Relaxed structures from a DFT study of O on B's site beside a vacancy of N in free-standing monolayer h-BN

They can include metastable forms and reference structures, such as a clean host or a free molecule. Learned potentials proposed many of the starting structures, and made any amorphous part.

A slab (B80N80O), relaxed in rev-vdW-DF2:
161
Lattice="22.5838 0 0 -11.2919 19.5581 0 0 0 16" pbc="T T F"
N -1.216 3.673 7.547
N 1.216 3.673 7.547
B 0 4.436 7.518
N -2.495 5.821 7.521
N 2.495 5.821 7.522
N 0 5.863 7.487
B -3.752 6.532 7.537
B 3.752 6.532 7.538
B -1.257 6.567 7.496
B 1.257 6.567 7.496
N -3.759 7.982 7.528
N -1.256 8.009 7.491
N 1.256 8.009 7.492
N 3.759 7.982 7.53
B -2.512 8.721 7.511
B 0 8.73 7.493
B 2.512 8.721 7.513
N -2.512 10.168 7.521
N 0 10.175 7.505
N 2.512 10.168 7.523
B -3.769 10.883 7.549
B -1.257 10.895 7.52
B 1.257 10.895 7.521
N -1.258 12.342 7.54
N 1.258 12.342 7.541
B 0 13.066 7.55
B 7.476 0.003 7.631
B 10.02 0.002 7.624
B 12.563 0.002 7.625
B 15.108 0.003 7.633
N 7.469 1.449 7.631
N 10.019 1.448 7.626
N 12.565 1.448 7.627
N 15.115 1.449 7.633
B -0.991 2.245 7.624
B 0.991 2.245 7.624
B 3.614 2.168 7.646
B 6.192 2.163 7.632
B 8.746 2.162 7.625
B 11.292 2.162 7.625
B 13.838 2.162 7.626
B 16.392 2.163 7.633
B 18.969 2.168 7.647
N 3.702 3.617 7.597
N 6.227 3.61 7.614
N 8.758 3.609 7.618
N 11.292 3.608 7.62
N 13.826 3.609 7.619
N 16.357 3.61 7.614
N 18.882 3.617 7.596
B 4.973 4.335 7.592
B 7.496 4.328 7.609
B 10.026 4.326 7.616
B 12.558 4.326 7.616
B 15.088 4.328 7.609
B 17.611 4.335 7.591
B -2.476 4.37 7.553
B 2.476 4.37 7.554
N 4.994 5.787 7.567
N 7.509 5.777 7.597
N 10.03 5.773 7.611
N 12.554 5.773 7.61
N 15.075 5.777 7.596
N 17.59 5.787 7.566
B 6.255 6.506 7.578
B 8.771 6.496 7.604
B 11.292 6.494 7.613
B 13.813 6.496 7.603
B 16.329 6.506 7.577
N 8.775 7.945 7.608
N 11.292 7.941 7.622
N 13.808 7.945 7.606
N 6.263 7.957 7.574
N 16.321 7.957 7.572
B -5.015 8.696 7.552
B 5.015 8.696 7.555
B 7.521 8.674 7.598
B 10.034 8.664 7.628
B 12.55 8.664 7.627
B 15.062 8.674 7.596
N -5.018 10.145 7.561
N 5.018 10.145 7.564
N 7.524 10.123 7.615
N 15.06 10.123 7.612
B 3.769 10.883 7.551
B 6.274 10.86 7.601
B 16.31 10.86 7.598
N -6.276 12.309 7.622
N -3.77 12.332 7.567
N 3.77 12.332 7.57
N 6.276 12.309 7.625
B -5.028 13.049 7.603
B 5.028 13.049 7.606
B -2.516 13.062 7.562
B 2.516 13.062 7.564
N -5.035 14.499 7.621
N -2.52 14.51 7.582
N 0 14.513 7.571
N 2.52 14.51 7.584
N 5.035 14.499 7.624
B -3.782 15.229 7.606
B -1.261 15.233 7.584
B 1.261 15.233 7.585
B 3.782 15.229 7.609
N -3.793 16.679 7.618
N -1.265 16.681 7.602
N 1.265 16.681 7.603
N 3.793 16.679 7.621
B -5.06 17.397 7.641
B -2.531 17.399 7.614
B 0 17.399 7.608
B 2.531 17.399 7.616
B 5.06 17.397 7.644
N -5.087 18.846 7.64
N -2.542 18.846 7.624
N 0 18.846 7.62
N 2.542 18.846 7.626
N 5.087 18.846 7.642
B 4.924 0.003 7.658
B 17.66 0.003 7.661
N 2.283 1.468 7.694
N 4.903 1.452 7.65
N 17.681 1.452 7.652
N 20.301 1.468 7.695
N 10.035 10.111 7.658
N 12.549 10.111 7.657
B 8.781 10.839 7.657
B 11.292 10.831 7.689
B 13.803 10.839 7.655
N 8.781 12.285 7.701
N 13.803 12.285 7.699
B 7.532 13.022 7.681
B 15.052 13.022 7.678
N -7.536 14.47 7.709
N 7.536 14.47 7.712
B -6.295 15.217 7.667
B 6.295 15.217 7.67
N -6.313 16.67 7.672
N 6.314 16.67 7.676
B -7.579 17.388 7.728
B 7.579 17.388 7.731
N -7.638 18.844 7.703
N 7.638 18.844 7.705
B 2.364 0.014 7.783
B 20.22 0.014 7.785
N 11.292 12.275 7.754
B 10.036 12.997 7.772
B 12.547 12.997 7.771
B 8.792 15.176 7.799
B 13.792 15.176 7.797
N -8.804 16.624 7.814
N 8.804 16.624 7.816
N 10.036 14.438 7.858
N 12.548 14.438 7.857
B 11.292 15.142 7.951
B 10.06 17.302 7.988
B 12.524 17.302 7.987
N -10.09 18.733 7.984
N 10.091 18.733 7.985
N 11.292 16.573 8.099
O 11.292 19.331 8.513

A slab (B80N80O, charge -1, net moment 1 μB), relaxed in rev-vdW-DF2:
161
Lattice="22.5838 0 0 -11.2919 19.5581 0 0 0 16" pbc="T T F"
N -10.069 18.765 7.228
B -8.919 19.535 7.314
B 4.948 -0.001 7.361
B 7.489 0.001 7.362
B 10.025 0.001 7.366
B 12.559 0.001 7.378
B 15.094 -0.001 7.402
N 7.484 1.45 7.365
N 10.025 1.449 7.373
N 12.562 1.449 7.387
N 15.104 1.448 7.412
N 2.319 1.465 7.368
N 4.928 1.453 7.363
B 1.014 2.201 7.409
B 3.623 2.158 7.38
B 6.2 2.161 7.371
B 8.751 2.164 7.375
B 11.293 2.165 7.386
B 13.834 2.163 7.404
B 16.385 2.159 7.439
N 3.715 3.617 7.401
N 6.237 3.614 7.387
N 8.765 3.614 7.39
N 11.294 3.613 7.401
N 13.823 3.612 7.418
N 16.352 3.61 7.44
N 1.223 3.654 7.43
B 4.977 4.332 7.4
B 7.5 4.331 7.396
B 10.029 4.332 7.404
B 12.558 4.331 7.417
B 15.087 4.329 7.433
B 17.613 4.326 7.449
B 2.478 4.354 7.419
N 0.002 5.844 7.447
N 2.498 5.812 7.425
N 5 5.789 7.412
N 7.514 5.783 7.414
N 10.033 5.781 7.424
N 12.554 5.78 7.434
N 15.074 5.78 7.441
N 17.589 5.783 7.45
B 1.257 6.549 7.434
B 3.752 6.524 7.42
B 6.257 6.508 7.419
B 8.773 6.504 7.429
B 11.293 6.503 7.44
B 13.814 6.503 7.445
B 16.331 6.505 7.448
N -3.757 7.973 7.446
N -1.254 7.995 7.44
N 1.256 7.997 7.427
N 3.76 7.977 7.422
N 6.266 7.961 7.431
B -5.013 8.692 7.448
B -2.509 8.709 7.438
B 0.001 8.715 7.428
B 2.511 8.71 7.421
B 5.015 8.693 7.428
B 7.523 8.682 7.45
N -5.016 10.142 7.444
N 5.017 10.143 7.432
N -2.51 10.157 7.427
N 0 10.163 7.416
N 2.51 10.158 7.415
B -3.766 10.876 7.431
B -1.256 10.884 7.415
B 1.256 10.884 7.41
B 3.766 10.876 7.421
N -3.767 12.324 7.42
N -1.256 12.331 7.402
N 1.255 12.331 7.399
N 3.766 12.324 7.418
B -5.025 13.047 7.432
B 5.023 13.044 7.44
B -2.515 13.053 7.403
B -0.001 13.055 7.393
B 2.513 13.052 7.403
N -5.027 14.494 7.417
N -2.515 14.501 7.388
N -0.001 14.503 7.381
N 2.513 14.5 7.394
N 5.024 14.492 7.44
B -6.29 15.221 7.434
B -3.777 15.224 7.392
B -1.26 15.226 7.378
B 1.258 15.225 7.381
B 3.774 15.222 7.411
N -6.296 16.666 7.401
N -3.78 16.671 7.375
N -1.26 16.673 7.368
N 1.26 16.673 7.373
N 3.778 16.67 7.402
B -7.571 17.394 7.407
B -5.05 17.394 7.377
B -2.526 17.394 7.367
B -0.001 17.394 7.368
B 2.523 17.393 7.384
B 5.044 17.391 7.434
N -7.585 18.843 7.36
N -5.058 18.842 7.363
N -2.529 18.842 7.362
N 0.001 18.842 7.367
N 2.53 18.841 7.383
N 5.06 18.839 7.42
N 17.661 1.447 7.468
B -0.984 2.19 7.499
B 18.966 2.151 7.493
N -1.213 3.641 7.476
N 18.877 3.607 7.462
B -2.468 4.345 7.472
B 0.004 4.405 7.451
N -2.493 5.805 7.462
B -3.747 6.519 7.453
B -1.253 6.547 7.451
N 8.778 7.954 7.451
N 11.293 7.952 7.464
N 13.808 7.953 7.461
N 16.321 7.958 7.452
B 10.036 8.678 7.473
B 12.55 8.678 7.475
B 15.063 8.682 7.462
N 7.525 10.131 7.468
N 10.036 10.125 7.505
N 12.549 10.125 7.501
N 15.059 10.131 7.472
B -6.273 10.864 7.458
B 6.273 10.863 7.455
B 8.782 10.855 7.504
B 11.292 10.853 7.526
B 13.802 10.857 7.496
N -6.274 12.311 7.458
N 6.273 12.31 7.465
N 8.781 12.3 7.539
N 13.801 12.302 7.515
B 7.53 13.032 7.512
B 15.052 13.037 7.488
N -7.532 14.479 7.486
N 7.528 14.476 7.531
B 6.284 15.214 7.487
B 13.792 15.21 7.53
N -8.799 16.64 7.486
N 6.289 16.662 7.492
B 12.518 17.403 7.517
B 6.339 19.554 7.466
N 20.274 1.446 7.566
N 11.291 12.296 7.571
B 10.038 13.028 7.595
B 12.544 13.032 7.561
N 12.542 14.47 7.594
B 8.786 15.198 7.623
B 7.554 17.384 7.582
N 7.584 18.834 7.551
N 10.034 14.466 7.669
B 11.291 15.208 7.697
N 8.78 16.635 7.684
N 11.287 16.636 7.801
B 8.861 19.552 7.754
B 10.034 17.34 7.918
N 9.949 18.748 8.234
O 11.031 19.357 8.772

A slab (B80N80O, charge -2), relaxed in rev-vdW-DF2:
161
Lattice="22.5838 0 0 -11.2919 19.5581 0 0 0 16" pbc="T T F"
N 10.073 18.736 6.935
B 8.955 19.491 7.215
N 15.103 1.447 7.447
N 17.662 1.447 7.415
N 20.28 1.443 7.364
B 18.985 2.136 7.43
B 16.396 2.154 7.439
B 10.059 17.438 7.42
N 7.588 18.835 7.439
B 10.026 0 7.479
B 12.561 -0.001 7.481
N 4.93 1.446 7.546
N 7.484 1.448 7.492
N 10.025 1.449 7.474
N 12.562 1.449 7.464
B -0.993 2.164 7.501
B 6.195 2.156 7.533
B 8.75 2.163 7.494
B 11.294 2.165 7.475
B 13.839 2.162 7.459
N 8.763 3.614 7.523
N 11.293 3.615 7.493
N 13.823 3.614 7.473
N 16.352 3.611 7.465
N 18.878 3.604 7.509
B 10.027 4.333 7.526
B 12.559 4.333 7.5
B 15.092 4.329 7.487
B 17.619 4.32 7.512
N 12.553 5.784 7.538
N 15.073 5.783 7.53
N -3.775 16.667 7.525
N -1.259 16.669 7.535
B -5.045 17.39 7.525
B -2.523 17.391 7.51
B 0.001 17.392 7.526
B 2.525 17.391 7.541
B 5.047 17.391 7.546
B 7.568 17.394 7.529
N -5.054 18.837 7.484
N -2.526 18.839 7.481
N 0.001 18.84 7.49
N 2.528 18.839 7.495
N 5.057 18.838 7.49
B 6.357 19.547 7.451
B -6.342 19.551 7.519
B -3.802 19.556 7.481
B 3.808 19.555 7.475
B 3.611 2.141 7.607
N -1.219 3.631 7.648
N 3.707 3.606 7.645
N 6.233 3.611 7.569
B -2.467 4.333 7.61
B 4.966 4.321 7.63
B 7.494 4.329 7.566
N 7.51 5.783 7.611
N 10.031 5.784 7.566
N 17.589 5.783 7.567
B -3.746 6.514 7.63
B 8.77 6.506 7.609
B 11.292 6.508 7.574
B 13.814 6.507 7.556
B 16.333 6.505 7.566
N 11.292 7.958 7.621
N 13.807 7.958 7.601
N 16.319 7.961 7.605
B -5.013 8.692 7.636
B 12.549 8.687 7.633
B 15.063 8.687 7.618
N -5.018 10.144 7.648
N 15.058 10.137 7.649
B -6.275 10.87 7.65
N -3.766 12.322 7.641
B -5.025 13.048 7.63
B -2.514 13.05 7.635
N -5.023 14.492 7.601
N -2.513 14.497 7.594
N -0.001 14.498 7.619
N 2.51 14.497 7.644
B -6.287 15.222 7.618
B -3.774 15.221 7.572
B -1.259 15.222 7.582
B 1.258 15.223 7.607
B 3.773 15.222 7.628
B 6.285 15.223 7.647
N 8.79 16.648 7.588
N -6.287 16.663 7.583
N 1.258 16.669 7.557
N 3.774 16.667 7.574
N 6.286 16.662 7.578
B -7.56 17.391 7.646
N -7.577 18.833 7.583
N 2.327 1.44 7.655
B 0.973 2.143 7.683
N -2.495 5.8 7.667
N 4.994 5.782 7.683
B -1.255 6.534 7.735
B 3.742 6.51 7.743
B 6.25 6.504 7.665
N -3.759 7.972 7.656
N -1.257 7.988 7.74
N 6.263 7.958 7.698
N 8.776 7.957 7.651
B -2.51 8.703 7.697
B 5.01 8.689 7.732
B 7.52 8.685 7.688
B 10.034 8.686 7.656
N 5.014 10.14 7.736
N 7.524 10.134 7.712
N 10.036 10.133 7.694
N 12.548 10.134 7.679
N -2.511 10.154 7.689
N -0.002 10.157 7.739
B -3.766 10.874 7.66
B -1.257 10.878 7.701
B 1.254 10.878 7.734
B 3.763 10.873 7.737
B 6.271 10.867 7.724
B 8.781 10.868 7.712
B 11.291 10.869 7.707
B 13.801 10.869 7.68
N -6.276 12.317 7.651
N -1.257 12.327 7.669
N 1.253 12.326 7.699
N 3.762 12.321 7.713
N 6.27 12.312 7.72
N 8.782 12.31 7.725
N 11.292 12.31 7.745
N 13.8 12.314 7.712
B 5.022 13.047 7.702
B 7.53 13.046 7.716
B -7.535 13.051 7.678
B -0.001 13.051 7.664
B 2.511 13.05 7.687
B 10.039 13.055 7.734
N -7.534 14.493 7.671
N 5.02 14.491 7.665
N 7.526 14.483 7.694
N 10.04 14.488 7.727
B -8.797 15.239 7.743
B 8.789 15.23 7.683
N 1.211 3.619 7.784
B 2.46 4.325 7.751
B -0.004 4.378 7.754
N -0.003 5.828 7.785
N 2.49 5.794 7.782
B 1.25 6.532 7.796
N 1.252 7.986 7.789
N 3.755 7.968 7.756
B -0.002 8.706 7.761
B 2.506 8.701 7.771
N 2.507 10.152 7.754
B 12.543 13.056 7.758
N 12.544 14.492 7.806
B 11.288 15.256 7.79
N -8.795 16.673 7.769
N 11.285 16.68 7.81
B -8.86 19.539 7.838
B -10.063 17.428 7.989
N -9.935 18.807 8.417
O -10.903 19.525 9.065
